Relaxed surfaces of MgNi2Si2 (Cmcm)

Miller indices refer to the conventional cell with roughly a = 6.4 Å, b = 5.2 Å, c = 8.6 Å. A slab's termination, or an adsorbate's site, needn't be the most stable one. Unless it was free, the lattice is the bulk crystal's, which may come from another functional.

A (001) slab with CH added as an adsorbate (CHMg8Ni16Si16), relaxed in RPBE with the first 22 atoms held:
42
Lattice="5.214 6.449 0 -5.214 6.449 0 0 0 23.039" pbc="T T F"
Mg -1.2 6.449 6.277
Mg 4.014 6.449 6.277
Si -0.926 3.225 7.312
Si -3.593 6.449 7.263
Si 1.621 6.449 7.263
Si -0.926 9.674 7.312
Ni 0 1.32 8.136
Ni -2.588 4.561 8.109
Ni 2.626 4.561 8.109
Ni 0 5.129 8.136
Ni 0 7.769 8.136
Ni -2.588 8.337 8.109
Ni 2.626 8.337 8.109
Ni 0 11.578 8.136
Si 1.007 3.225 8.99
Si 1.007 9.674 8.99
Si -1.614 6.449 9.115
Si 3.6 6.449 9.115
Mg -1.531 3.225 10.25
Mg -4.138 6.449 10.289
Mg 1.076 6.449 10.289
Mg -1.531 9.674 10.25
Si 0.981 3.326 11.412
Si 1.009 9.72 11.445
Si -1.614 6.471 11.538
Si 3.59 6.533 11.565
Ni -0.019 7.842 12.347
Ni -2.627 8.407 12.348
Ni 0.04 1.407 12.373
Ni -2.625 4.606 12.435
Ni 2.583 4.655 12.41
Ni 2.614 8.422 12.447
Ni 0.033 5.201 12.503
Ni 0.006 11.63 12.453
Si -0.972 3.286 13.235
Si -3.542 6.524 13.228
Si -1.008 9.729 13.187
Si 1.623 6.542 13.43
Mg 1.415 3.242 14.241
Mg 1.351 9.639 14.39
C 2.316 7.755 14.597
H 3.257 7.511 15.115

A (001) slab with CH added as an adsorbate (CHMg8Ni16Si16), relaxed in RPBE with the first 22 atoms held:
42
Lattice="5.214 6.449 0 -5.214 6.449 0 0 0 23.039" pbc="T T F"
Mg -1.2 6.449 6.277
Mg 4.014 6.449 6.277
Si -0.926 3.225 7.312
Si -3.593 6.449 7.263
Si 1.621 6.449 7.263
Si -0.926 9.674 7.312
Ni 0 1.32 8.136
Ni -2.588 4.561 8.109
Ni 2.626 4.561 8.109
Ni 0 5.129 8.136
Ni 0 7.769 8.136
Ni -2.588 8.337 8.109
Ni 2.626 8.337 8.109
Ni 0 11.578 8.136
Si 1.007 3.225 8.99
Si 1.007 9.674 8.99
Si -1.614 6.449 9.115
Si 3.6 6.449 9.115
Mg -1.531 3.225 10.25
Mg -4.138 6.449 10.289
Mg 1.076 6.449 10.289
Mg -1.531 9.674 10.25
Si 1.008 9.674 11.421
Si 0.968 3.225 11.48
Si -1.586 6.425 11.542
Si 3.627 6.473 11.542
Ni 0.021 1.357 12.448
Ni -2.587 4.531 12.41
Ni 2.611 4.546 12.392
Ni 0.021 5.092 12.448
Ni 0.021 7.781 12.434
Ni -2.603 8.352 12.392
Ni 2.627 8.367 12.41
Ni 0.021 11.566 12.434
Si -3.512 6.443 13.204
Si 1.702 6.455 13.204
Si -0.973 9.674 13.242
Si -1.018 3.225 13.444
Mg 1.401 9.674 14.263
Mg 1.647 3.225 14.428
C -0.312 3.225 15.085
H -0.875 3.225 16.028

A (001) slab with CH added as an adsorbate (CHMg8Ni16Si16), relaxed in RPBE with the first 22 atoms held:
42
Lattice="5.214 6.449 0 -5.214 6.449 0 0 0 23.039" pbc="T T F"
Mg -1.2 6.449 6.277
Mg 4.014 6.449 6.277
Si -0.926 3.225 7.312
Si -3.593 6.449 7.263
Si 1.621 6.449 7.263
Si -0.926 9.674 7.312
Ni 0 1.32 8.136
Ni -2.588 4.561 8.109
Ni 2.626 4.561 8.109
Ni 0 5.129 8.136
Ni 0 7.769 8.136
Ni -2.588 8.337 8.109
Ni 2.626 8.337 8.109
Ni 0 11.578 8.136
Si 1.007 3.225 8.99
Si 1.007 9.674 8.99
Si -1.614 6.449 9.115
Si 3.6 6.449 9.115
Mg -1.531 3.225 10.25
Mg -4.138 6.449 10.289
Mg 1.076 6.449 10.289
Mg -1.531 9.674 10.25
Si 0.984 3.25 11.465
Si -1.614 6.449 11.548
Si 0.984 9.648 11.465
Si 3.545 6.449 11.555
Ni 0.003 1.322 12.336
Ni 0.003 11.576 12.336
Ni -2.601 4.515 12.368
Ni 2.584 4.533 12.441
Ni 0 5.125 12.424
Ni 0 7.773 12.424
Ni -2.601 8.383 12.368
Ni 2.584 8.365 12.441
Si -0.937 3.215 13.213
Si -3.511 6.449 13.179
Si 1.65 6.449 13.226
Si -0.937 9.683 13.213
Mg 1.061 2.052 14.716
Mg 1.061 10.846 14.716
C -3.467 6.449 15.058
H -2.429 6.449 15.455
